Relaxed surfaces of GeCuSc3Al7 (Pmmm)

Miller indices refer to the conventional cell with roughly a = 4.0 Å, b = 4.1 Å, c = 12.0 Å. A slab's termination, or an adsorbate's site, needn't be the most stable one. Unless it was free, the lattice is the bulk crystal's, which may come from another functional.

A (113) slab (35 Al, 5 Cu, 5 Ge and 15 Sc atoms), relaxed in r2SCAN:
60
Lattice="5.7554 0 0 2.7556 14.8294 0 0 0 24.3679" pbc="T T F"
Al 2.849 3.256 7.342
Al 5.764 3.266 7.338
Al 1.388 0.819 7.386
Al 4.314 5.803 7.361
Al 2.888 8.267 7.418
Al 5.705 8.292 7.395
Al 7.151 10.736 7.443
Ge 5.789 13.12 7.429
Sc 4.298 0.753 7.456
Sc 1.432 5.778 7.535
Sc 4.271 10.814 7.592
Cu 2.587 13.141 7.688
Sc 4.205 13.893 9.747
Al 2.874 1.592 9.777
Al 5.784 1.595 9.783
Al 1.457 4.053 9.797
Al 2.903 6.594 9.838
Al 5.74 6.596 9.836
Ge 2.779 11.478 9.816
Cu 5.79 11.524 9.781
Al 7.063 13.89 9.802
Sc 4.334 4.087 9.871
Al 4.308 9.069 9.852
Sc 7.173 9.068 9.938
Al 4.289 12.2 12.084
Al 2.833 14.709 12.148
Al 5.695 14.701 12.143
Sc 1.5 2.39 12.184
Al 4.378 2.39 12.184
Al 2.922 4.9 12.22
Al 5.815 4.908 12.225
Sc 4.334 7.411 12.209
Cu 2.878 9.805 12.184
Ge 5.755 9.805 12.184
Sc 7.176 12.198 12.159
Al 1.467 7.41 12.284
Sc 4.338 10.541 14.43
Sc 4.421 0.692 14.497
Al 7.203 10.54 14.516
Al 2.852 13.015 14.53
Al 5.771 13.013 14.532
Al 1.543 0.727 14.571
Al 2.971 3.185 14.585
Al 5.881 3.187 14.591
Sc 1.551 5.717 14.621
Al 4.448 5.719 14.566
Ge 2.976 8.131 14.552
Cu 5.721 8.085 14.587
Cu 3.169 6.468 16.68
Sc 7.24 8.795 16.776
Sc 4.324 13.832 16.833
Sc 4.457 4.027 16.912
Ge 5.722 6.489 16.939
Al 4.36 8.874 16.925
Al 2.868 11.343 16.95
Al 2.991 1.514 17.03
Al 5.906 1.524 17.026
Al 1.611 3.96 16.982
Al 5.806 11.318 16.973
Al 7.196 13.806 17.007

A (112) slab (56 Al, 8 Cu, 8 Ge and 24 Sc atoms), relaxed in r2SCAN:
96
Lattice="5.7554 0 0 -0.1628 26.7218 0 0 0 25.2873" pbc="T T F"
Al 4.249 22.557 7.37
Ge 3.061 11.899 7.745
Sc 1.414 23.109 7.92
Al 4.225 9.648 7.972
Sc 1.367 9.846 7.989
Al 0.006 20.547 8.213
Al 2.741 20.534 8.199
Al 0.035 7.314 8.314
Al 2.828 7.324 8.296
Cu 3.982 24.645 8.544
Al 1.482 4.892 8.642
Al 1.392 18.153 8.598
Sc 4.353 4.921 8.843
Sc 4.267 18.146 8.785
Al 0.081 2.449 9.019
Al 2.914 2.453 9.036
Al -0.033 15.683 9.028
Al 2.838 15.708 9.06
Al 4.37 0.198 9.287
Al 4.303 13.337 9.421
Sc 1.359 26.559 9.442
Sc 1.43 13.188 9.527
Cu 2.843 10.829 10.115
Ge -0.01 10.888 10.097
Ge 0.015 24.158 10.068
Cu 2.449 24.085 10.259
Al 1.336 21.75 10.438
Sc 4.212 21.891 10.447
Al 1.482 8.519 10.592
Sc 4.359 8.529 10.637
Al -0.04 19.411 10.901
Al 2.826 19.403 10.903
Al 0.087 6.089 11.002
Al 2.894 6.095 10.984
Al 4.387 3.572 11.322
Al 4.297 16.896 11.316
Sc 1.509 3.641 11.418
Sc 1.416 16.969 11.377
Al 0.065 1.143 11.626
Al 2.96 1.146 11.622
Al 0.026 14.48 11.733
Al 2.897 14.48 11.688
Sc 4.213 25.375 12.02
Al 1.327 25.431 12.114
Al 1.481 11.986 12.193
Sc 4.359 12.023 12.181
Cu -0.122 22.98 12.595
Ge 2.799 22.993 12.575
Cu 0.122 9.666 12.692
Ge 2.956 9.654 12.713
Sc 1.397 20.624 13.106
Al 4.275 20.661 13.095
Al 4.428 7.215 13.173
Sc 1.542 7.272 13.267
Al -0.026 18.167 13.554
Al 2.858 18.166 13.6
Al 0.097 4.781 13.662
Al 2.958 4.778 13.665
Sc 4.409 2.284 13.869
Sc 4.34 15.678 13.91
Al 1.531 2.353 13.965
Al 1.459 15.751 13.971
Al -0.087 26.558 14.286
Al 2.862 26.551 14.303
Al 0.04 13.236 14.386
Al 2.929 13.244 14.384
Sc 1.397 24.118 14.65
Al 4.273 24.127 14.695
Sc 1.543 10.755 14.84
Al 4.42 10.896 14.849
Cu 3.306 8.562 15.028
Ge -0.015 8.489 15.219
Ge 0.01 21.759 15.19
Cu 2.913 21.818 15.172
Sc 4.397 6.087 15.845
Sc 4.325 19.459 15.76
Al 1.452 19.31 15.866
Al 1.548 5.726 16
Al 2.918 16.938 16.228
Al 0.082 3.476 16.269
Al 3.004 3.472 16.251
Al 0.033 16.964 16.26
Sc 1.565 1.004 16.444
Sc 1.488 14.501 16.502
Al 4.436 1.033 16.645
Cu 1.773 8.001 16.743
Al 4.364 14.494 16.69
Al -0.035 25.333 16.973
Al 2.928 25.322 16.991
Al -0.006 12.1 17.074
Al 3.015 12.112 17.088
Sc 4.389 22.801 17.298
Al 1.531 22.998 17.315
Sc 4.342 9.538 17.367
Ge 2.694 20.747 17.542
Al 1.507 10.09 17.917

A (001) slab (7 Al, 1 Cu, 1 Ge and 3 Sc atoms), relaxed in r2SCAN with the first 4 atoms held:
12
Lattice="4.0408 0 0 0 4.0984 0 0 0 25.0422" pbc="T T F"
Al 0 0 11.425
Al 2.02 2.049 11.422
Sc 2.02 0 13.479
Al 0 2.049 13.479
Ge 0 0 7.444
Cu 2.02 2.049 7.617
Al 0 2.049 9.247
Sc 2.02 0 9.394
Al 0 0 15.561
Al 2.02 2.049 15.553
Al 0 2.049 17.509
Sc 2.02 0 17.619

A (010) slab (21 Al, 3 Cu, 3 Ge and 9 Sc atoms), relaxed in r2SCAN with the first 12 atoms held:
36
Lattice="4.0408 0 0 0 12.058 0 0 0 25.1459" pbc="T T F"
Ge 0 0 11.548
Sc 2.02 1.933 11.548
Al 0 3.975 11.548
Sc 2.02 6.029 11.548
Al 0 8.083 11.548
Sc 2.02 10.125 11.548
Cu 2.02 0 13.598
Al 0 1.916 13.598
Al 2.02 3.972 13.598
Al 0 6.029 13.598
Al 2.02 8.086 13.598
Al 0 10.142 13.598
Sc 2.02 1.905 7.38
Sc 2.02 6.029 7.398
Sc 2.02 10.153 7.38
Ge 0 0 7.517
Al 0 3.974 7.524
Al 0 8.084 7.524
Cu 2.02 0 9.4
Al 0 1.899 9.466
Al 2.02 3.964 9.461
Al 0 6.029 9.463
Al 2.02 8.094 9.461
Al 0 10.159 9.466
Ge 0 0 15.508
Sc 2.02 6.029 15.63
Sc 2.02 1.918 15.686
Al 0 3.977 15.75
Al 0 8.081 15.75
Sc 2.02 10.14 15.686
Cu 2.02 0 17.813
Al 0 1.561 17.796
Al 2.02 3.995 17.768
Al 0 6.029 17.798
Al 2.02 8.063 17.768
Al 0 10.497 17.796
